Relaxed structures: Im-3m K(110) on R-3m HgIn(01-12)

7 cells of K(110) on 8 of HgIn(01-12), with [1-1-3] along [4-1-3-1]; the film is strained by +1.9% and −0.4% in the plane and +0.2% along its normal. The learned potential PET-MAD placed the film on the substrate, for up to three pairs of terminations. DFT then relaxed up to 6 Å on each side of the interface, with the rest of the substrate held and the rest of the film rigid, and the same atoms of each slab alone.

The interface (Hg40In40K28), relaxed in r2SCAN+rVV10:
108
Lattice="7.3399 4.8161 0 -7.3399 14.4483 0 0 0 38.4" pbc="T T F"
Hg 0.014 4.582 6.584
Hg 3.684 4.582 6.584
Hg -3.656 9.398 6.584
Hg 0.014 9.398 6.584
Hg 3.684 9.398 6.584
Hg -3.656 14.214 6.584
Hg 0.014 14.214 6.584
Hg 0.014 19.03 6.584
In 1.849 2.176 6.904
In -1.821 6.993 6.904
In 1.849 6.992 6.904
In 5.519 6.992 6.904
In -5.491 11.809 6.904
In -1.821 11.809 6.904
In 1.849 11.809 6.904
In -1.821 16.625 6.904
Hg -1.846 5.488 9.546
Hg 1.824 5.488 9.546
Hg 5.494 5.488 9.546
Hg -1.846 10.304 9.546
Hg 1.824 10.304 9.546
Hg -5.516 15.12 9.546
Hg -1.846 15.12 9.546
Hg 1.824 15.12 9.546
In -0.006 3.109 9.633
In 3.664 3.109 9.633
In -3.676 7.925 9.633
In -0.006 7.925 9.633
In 3.664 7.925 9.633
In -3.676 12.741 9.633
In -0.006 12.741 9.633
In -0.006 17.557 9.633
Hg 0 2.02 12.391
In -1.835 4.428 12.391
In 1.835 4.428 12.391
In 5.505 4.428 12.391
Hg 0 6.836 12.391
Hg 3.67 6.836 12.391
In -1.835 9.244 12.391
In 1.835 9.244 12.391
Hg -3.67 11.652 12.391
Hg 0 11.652 12.391
Hg 3.67 11.652 12.391
In -5.505 14.06 12.391
In -1.835 14.06 12.391
In 1.835 14.06 12.391
Hg -3.67 16.468 12.391
Hg 0 16.468 12.391
In 3.129 10.565 15.026
In -3.422 15.019 14.991
Hg 1.887 3.209 15.052
In 0.221 5.665 15.132
In -3.509 10.633 15.094
Hg -1.355 12.78 15.138
In -0.078 15.549 15.128
Hg 5.264 3.577 15.22
In 3.501 6.177 15.192
Hg -1.729 8.297 15.159
Hg 5.467 8.338 15.163
Hg -5.585 13.052 15.221
Hg 1.735 13.137 15.228
Hg 1.425 8.285 15.359
In -0.111 1.032 15.55
In 0.053 10.583 16.571
In -2.107 6.059 17.043
In 1.936 15.385 17.488
In -4.879 16.033 17.467
In 2.9 4.695 17.612
In -1.811 15.878 17.566
In -2.55 11.863 17.83
In 5.163 7.212 17.87
In 2.391 12.107 17.97
Hg 6.015 4.375 18.19
Hg 0.085 4.278 18.294
Hg 0.52 7.416 18.349
Hg -2.259 8.87 18.267
Hg -5.736 13.392 18.304
Hg 2.981 9.136 18.397
Hg -0.191 13.6 18.897
Hg 3.786 2.999 20.011
K 0.152 10.355 20.307
K 0.443 1.715 20.424
K -2.025 5.904 20.503
K -3.241 13.984 20.567
K 2.905 6.424 20.674
K -4.472 9.538 20.747
K -0.265 16.735 20.716
K 3.706 3.018 23.69
K 2.731 10.516 24.316
K -0.37 13.876 24.274
K 0.516 6.467 24.421
K 5.832 7.14 24.415
K -2.469 9.871 24.489
K -5.634 13.306 24.498
K 1.142 2.642 28.074
K -2.004 6.082 28.074
K 3.239 6.77 28.074
K 0.093 10.21 28.074
K -3.052 13.65 28.074
K 2.191 14.338 28.074
K -0.955 17.778 28.074
K 3.765 2.985 31.826
K 0.619 6.425 31.826
K 5.862 7.113 31.826
K -2.527 9.865 31.826
K 2.716 10.553 31.826
K -5.672 13.305 31.826
K -0.43 13.993 31.826

The strained slab of Im-3m K(110) alone (K28), relaxed in r2SCAN+rVV10:
28
Lattice="7.3399 4.8161 0 -7.3399 14.4483 0 0 0 25.6" pbc="T T F"
K 1.123 3.054 7.212
K -2.039 6.481 7.19
K 3.207 7.168 7.203
K 0.058 10.615 7.212
K -3.08 14.065 7.215
K 2.158 14.743 7.199
K -0.971 18.196 7.198
K 3.757 3.06 10.949
K 0.604 6.502 10.944
K 5.849 7.19 10.941
K -2.54 9.941 10.948
K 2.706 10.629 10.946
K -5.687 13.38 10.948
K -0.443 14.069 10.94
K 1.12 2.645 14.658
K -2.026 6.085 14.658
K 3.217 6.774 14.658
K 0.072 10.214 14.658
K -3.074 13.654 14.658
K 2.169 14.342 14.658
K -0.977 17.782 14.658
K 3.743 2.988 18.41
K 0.597 6.428 18.41
K 5.84 7.116 18.41
K -2.549 9.868 18.41
K 2.694 10.556 18.41
K -5.694 13.308 18.41
K -0.451 13.996 18.41
